Relaxed structures: I-42d SiO2(110) on R-3m Ge4As2Te7(0001)

3 cells of SiO2(110) on 5 of Ge4As2Te7(0001), with [001] along [10-10]; the film is strained by −0.1% and −1.7% in the plane and +0.5% along its normal. The learned potential PET-MAD placed the film on the substrate, for up to three pairs of terminations. DFT then relaxed up to 6 Å on each side of the interface, with the rest of the substrate held and the rest of the film rigid, and the same atoms of each slab alone.

The interface (10 As, 20 Ge, 66 O, 33 Si and 35 Te atoms), relaxed in r2SCAN+rVV10:
164
Lattice="0 7.1746 0 -10.3557 -3.5873 0 0 0 56" pbc="T T F"
Te -10.354 -3.586 7.538
Te -8.283 0.001 7.538
Te -4.141 0.001 7.538
Te -6.212 3.588 7.538
Te -2.07 3.588 7.538
As -6.213 -1.196 9.075
As -8.284 2.392 9.075
As -4.141 2.392 9.075
As 0.001 2.392 9.075
As -2.07 5.979 9.075
Te -8.28 -2.39 10.911
Te -10.351 1.198 10.911
Te -6.209 1.198 10.911
Te -2.067 1.198 10.911
Te -4.138 4.785 10.911
Ge -8.285 0 12.575
Ge -4.142 0 12.575
Ge 0 0 12.575
Ge -6.213 3.587 12.575
Ge -2.071 3.587 12.575
Te -6.213 -1.196 14.371
Te -8.285 2.392 14.371
Te -4.142 2.392 14.371
Te 0 2.392 14.371
Te -2.071 5.979 14.371
Ge -8.285 -2.391 16.084
Ge -6.213 1.196 16.084
Ge -2.071 1.196 16.084
Ge -4.142 4.783 16.084
Ge 0 4.783 16.084
Te -8.285 0 17.844
Te -4.142 0 17.844
Te 0 0 17.844
Te -6.213 3.587 17.844
Te -2.071 3.587 17.844
Ge -6.213 -1.196 19.605
Ge -8.285 2.392 19.605
Ge -4.142 2.392 19.605
Ge 0 2.392 19.605
Ge -2.071 5.979 19.605
Te -8.285 -2.391 21.318
Te -6.213 1.196 21.318
Te -2.071 1.196 21.318
Te -4.142 4.783 21.318
Te 0 4.783 21.318
Ge -8.285 0 23.113
Ge -4.142 0 23.113
Ge 0 0 23.113
Ge -6.213 3.587 23.113
Ge -2.071 3.587 23.113
Te -2.103 5.981 24.706
Te -6.206 -1.276 24.753
Te -4.131 2.35 24.837
Te -8.25 2.361 24.771
Te -0.034 2.389 24.859
As -2.099 1.723 26.513
As -10.03 1.354 26.597
As -8.152 -2.367 26.738
As -6.156 1.278 26.817
As -4.377 4.942 26.882
Te -8.323 -0.019 28.161
Te -10.12 3.545 28.223
Te -2.031 3.871 28.201
Te -4.234 0.108 28.4
Te -6.25 3.581 28.353
O -6.839 -1.642 29.676
O -3.997 1.858 29.959
Si -5.702 -0.794 30.358
Si -2.679 2.598 30.4
O -0.538 4.899 30.377
Si -9.77 2.355 30.573
O -1.344 1.749 30.746
O -8.217 1.908 30.814
O -4.48 5.562 31.007
O -6.234 0.309 31.407
O -9.933 3.613 31.581
O -2.887 3.612 31.641
Si -7.558 1.024 32.005
Si -0.785 0.98 32.058
Si -4.082 4.543 32.187
O -8.692 0.009 32.528
O -2.019 0.12 32.641
O -5.379 3.689 32.599
O -0.215 1.939 33.22
O -7.105 1.892 33.288
O -3.599 5.363 33.483
Si -9.29 -0.828 33.768
Si -5.856 2.756 33.822
Si -2.388 6.346 33.884
O -8.086 -1.765 34.299
O -4.613 1.836 34.295
O -1.104 5.485 34.323
O -9.788 0.066 35.022
O -2.861 0.058 35.141
O -6.33 3.633 35.09
Si -4.125 0.957 35.559
Si -7.577 4.544 35.559
Si -0.673 4.544 35.559
O -5.37 0.055 36.042
O -8.822 3.643 36.042
O -1.918 3.643 36.042
O -7.1 -1.734 36.81
O -3.648 1.853 36.81
O -0.196 5.44 36.81
Si -5.852 -0.837 37.294
Si -9.304 2.751 37.294
Si -2.4 2.751 37.294
O -8.059 1.851 37.781
O -1.155 1.851 37.781
O -4.607 5.438 37.781
O -6.329 0.061 38.545
O -9.78 3.649 38.545
O -2.877 3.649 38.545
Si -7.577 0.957 39.032
Si -0.673 0.957 39.032
Si -4.125 4.544 39.032
O -8.822 0.055 39.515
O -1.918 0.055 39.515
O -5.37 3.643 39.515
O -7.1 1.853 40.284
O -0.196 1.853 40.284
O -3.648 5.44 40.284
Si -9.304 -0.837 40.767
Si -5.852 2.751 40.767
Si -2.4 6.338 40.767
O -8.059 -1.736 41.254
O -4.607 1.851 41.254
O -1.155 5.438 41.254
O -9.78 0.061 42.018
O -2.877 0.061 42.018
O -6.329 3.649 42.018
Si -4.125 0.957 42.505
Si -7.577 4.544 42.505
Si -0.673 4.544 42.505
O -5.37 0.055 42.988
O -8.822 3.643 42.988
O -1.918 3.643 42.988
O -7.104 -1.734 43.762
O -3.652 1.853 43.762
O -0.2 5.441 43.762
Si -5.855 -0.834 44.241
Si -9.307 2.754 44.241
Si -2.403 2.754 44.241
O -8.069 1.859 44.754
O -1.165 1.859 44.754
O -4.617 5.447 44.754
O -6.329 0.075 45.486
O -9.781 3.662 45.486
O -2.877 3.662 45.486
Si -7.573 0.967 45.999
Si -0.669 0.967 45.999
Si -4.121 4.555 45.999
O -8.82 0.061 46.489
O -1.916 0.061 46.489
O -5.368 3.648 46.489
O -7.023 1.85 47.237
O -0.119 1.85 47.237
O -3.571 5.438 47.237
Si -9.008 -1.156 47.532
Si -5.556 2.431 47.532
Si -2.104 6.018 47.532
O -7.938 -1.694 48.45
O -4.486 1.893 48.45
O -1.034 5.48 48.45

The strained slab of I-42d SiO2(110) alone (66 O and 33 Si atoms), relaxed in r2SCAN+rVV10:
99
Lattice="0 7.1746 0 -10.3557 -3.5873 0 0 0 33.6" pbc="T T F"
O -5.995 -0.091 7.122
Si -5.27 -0.146 8.45
O -0.509 4.966 8.501
O -3.97 1.002 8.587
O -1.36 1.75 8.917
Si -9.663 2.187 8.936
O -4.527 -1.536 8.963
O -8.102 1.852 9.012
Si -2.915 2.045 8.967
O -3.213 3.475 9.508
O -9.796 3.651 9.614
O -6.099 0.25 9.848
Si -4.222 4.622 10.125
Si -7.441 0.997 10.235
Si -0.658 0.952 10.162
O -8.687 0.076 10.711
O -1.915 0.122 10.746
O -5.458 3.774 10.725
O -0.145 1.924 11.326
O -3.508 5.314 11.403
O -7.123 1.949 11.513
Si -9.257 -0.811 11.914
Si -2.381 6.315 11.942
Si -5.845 2.818 11.966
O -8.055 -1.754 12.415
O -4.584 1.894 12.42
O -1.092 5.484 12.43
O -9.792 0.049 13.172
O -2.91 0.022 13.183
O -6.285 3.679 13.255
Si -7.569 -2.616 13.677
Si -4.117 0.971 13.677
Si -0.665 4.559 13.677
O -5.362 0.07 14.16
O -8.814 3.657 14.16
O -1.91 3.657 14.16
O -7.091 -1.72 14.928
O -3.64 1.867 14.928
O -0.188 5.454 14.928
Si -5.844 -0.822 15.412
Si -9.296 2.765 15.412
Si -2.392 2.765 15.412
O -8.051 1.865 15.899
O -1.147 1.865 15.899
O -4.599 5.453 15.899
O -6.32 0.076 16.663
O -9.772 3.663 16.663
O -2.868 3.663 16.663
Si -7.569 0.971 17.15
Si -0.665 0.971 17.15
Si -4.117 4.558 17.15
O -8.814 0.07 17.633
O -1.91 0.07 17.633
O -5.362 3.657 17.633
O -7.091 1.867 18.402
O -0.188 1.867 18.402
O -3.64 5.454 18.402
Si -9.296 -0.823 18.885
Si -2.392 -0.822 18.885
Si -5.844 2.765 18.885
O -8.051 -1.722 19.372
O -4.599 1.865 19.372
O -1.147 5.453 19.372
O -9.772 0.076 20.136
O -2.868 0.076 20.136
O -6.32 3.663 20.136
Si -7.569 -2.616 20.623
Si -4.117 0.971 20.623
Si -0.665 4.559 20.623
O -5.362 0.07 21.106
O -8.814 3.657 21.106
O -1.91 3.657 21.106
O -7.096 -1.72 21.88
O -3.644 1.867 21.88
O -0.192 5.455 21.88
Si -5.847 -0.82 22.359
Si -9.299 2.768 22.359
Si -2.395 2.768 22.359
O -8.06 1.873 22.872
O -1.157 1.873 22.872
O -4.609 5.461 22.872
O -6.321 0.089 23.604
O -9.773 3.677 23.604
O -2.869 3.676 23.604
Si -7.564 0.981 24.117
Si -0.661 0.981 24.117
Si -4.113 4.569 24.117
O -8.812 0.075 24.607
O -1.908 0.075 24.607
O -5.36 3.662 24.607
O -7.015 1.865 25.355
O -0.111 1.865 25.355
O -3.563 5.452 25.355
Si -9 -1.142 25.649
Si -5.548 2.445 25.649
Si -2.096 6.033 25.649
O -7.93 -1.68 26.568
O -4.478 1.907 26.568
O -1.026 5.495 26.568
